Relaxed crystal structures

Be5O2N2 (P63/mmc), relaxed in r2SCAN:
{"group": "P6_3/mmc", "cell": {"a": 2.776, "c": 18.537}, "sites": [["N", "2a", 0, 0, 0], ["Be", "4f", "1/3", "2/3", 0.0406], ["O", "4f", "1/3", "2/3", 0.1282], ["Be", "4e", 0, 0, 0.1578], ["N", "2b", 0, 0, 0.25], ["Be", "2c", "1/3", "2/3", 0.25]]}

Be9O6N2 (P63/mmc), relaxed in r2SCAN:
{"group": "P6_3/mmc", "cell": {"a": 2.738, "c": 36}, "sites": [["N", "2a", 0, 0, 0], ["Be", "4f", "1/3", "2/3", 0.021], ["O", "4f", "1/3", "2/3", 0.0662], ["Be", "4e", 0, 0, 0.0809], ["O", "4e", 0, 0, 0.1264], ["Be", "4f", "1/3", "2/3", 0.1412], ["O", "4f", "1/3", "2/3", 0.1867], ["Be", "4e", 0, 0, 0.2024], ["N", "2b", 0, 0, 0.25], ["Be", "2c", "1/3", "2/3", 0.25]]}

Be9O6N2 (P63/mmc), relaxed in PBEsol:
{"group": "P6_3/mmc", "cell": {"a": 2.74, "c": 35.999}, "sites": [["N", "2a", 0, 0, 0], ["Be", "4f", "1/3", "2/3", 0.021], ["O", "4f", "1/3", "2/3", 0.0662], ["Be", "4e", 0, 0, 0.0809], ["O", "4e", 0, 0, 0.1265], ["Be", "4f", "1/3", "2/3", 0.1413], ["O", "4f", "1/3", "2/3", 0.1868], ["Be", "4e", 0, 0, 0.2025], ["N", "2b", 0, 0, 0.25], ["Be", "2c", "1/3", "2/3", 0.25]]}

Be10O7N2 (R3m), relaxed in r2SCAN:
{"group": "R3m", "cell": {"a": 2.734, "c": 60.455}, "sites": [["N", "3a", 0, 0, 0], ["Be", "3a", 0, 0, 0.6789], ["O", "3a", 0, 0, 0.7059], ["Be", "3a", 0, 0, 0.0479], ["O", "3a", 0, 0, 0.0751], ["Be", "3a", 0, 0, 0.7505], ["O", "3a", 0, 0, 0.7778], ["Be", "3a", 0, 0, 0.1198], ["O", "3a", 0, 0, 0.147], ["Be", "3a", 0, 0, 0.8224], ["O", "3a", 0, 0, 0.8496], ["Be", "3a", 0, 0, 0.1917], ["O", "3a", 0, 0, 0.2189], ["Be", "3a", 0, 0, 0.8943], ["O", "3a", 0, 0, 0.9215], ["Be", "3a", 0, 0, 0.264], ["N", "3a", 0, 0, 0.2925], ["Be", "3a", 0, 0, 0.9594], ["Be", "3a", 0, 0, 0.3203]]}

B7O3N5 (R3m), relaxed in r2SCAN:
{"group": "R3m", "cell": {"a": 5.069, "c": 12.519}, "sites": [["B", "3a", 0, 0, 0.5], ["B", "9b", 0.4976, 0.5024, 0.0006], ["B", "9b", 0.8396, 0.1604, 0.1627], ["N", "3a", 0, 0, 0.1316], ["N", "3a", 0, 0, 0.625], ["N", "9b", 0.4995, 0.5005, 0.1257], ["O", "9b", 0.176, 0.824, 0.9587]]}

Al7O3N5 (R3m), relaxed in r2SCAN:
{"group": "R3m", "cell": {"a": 3.107, "c": 53.552}, "sites": [["Al", "3a", 0, 0, 0], ["O", "3a", 0, 0, 0.6831], ["Al", "3a", 0, 0, 0.7187], ["N", "3a", 0, 0, 0.0598], ["Al", "3a", 0, 0, 0.097], ["N", "3a", 0, 0, 0.7718], ["Al", "3a", 0, 0, 0.8099], ["O", "3a", 0, 0, 0.1426], ["N", "3a", 0, 0, 0.8472], ["Al", "3a", 0, 0, 0.1898], ["N", "3a", 0, 0, 0.2264], ["Al", "3a", 0, 0, 0.9022], ["N", "3a", 0, 0, 0.9388], ["Al", "3a", 0, 0, 0.281], ["O", "3a", 0, 0, 0.3158]]}

Be10O7N2 (P3m1), relaxed in r2SCAN:
{"group": "P3m1", "cell": {"a": 2.726, "c": 20.248}, "sites": [["N", "1a", 0, 0, 0], ["Be", "1c", "2/3", "1/3", 0.0373], ["O", "1c", "2/3", "1/3", 0.1176], ["Be", "1b", "1/3", "2/3", 0.1445], ["O", "1b", "1/3", "2/3", 0.2252], ["Be", "1a", 0, 0, 0.2523], ["O", "1a", 0, 0, 0.333], ["Be", "1c", "2/3", "1/3", 0.3601], ["O", "1c", "2/3", "1/3", 0.4408], ["Be", "1b", "1/3", "2/3", 0.4678], ["O", "1b", "1/3", "2/3", 0.5485], ["Be", "1a", 0, 0, 0.5756], ["O", "1a", 0, 0, 0.6563], ["Be", "1c", "2/3", "1/3", 0.6834], ["O", "1c", "2/3", "1/3", 0.764], ["Be", "1b", "1/3", "2/3", 0.7921], ["N", "1b", "1/3", "2/3", 0.8782], ["Be", "1a", 0, 0, 0.8821], ["Be", "1b", "1/3", "2/3", 0.9617]]}
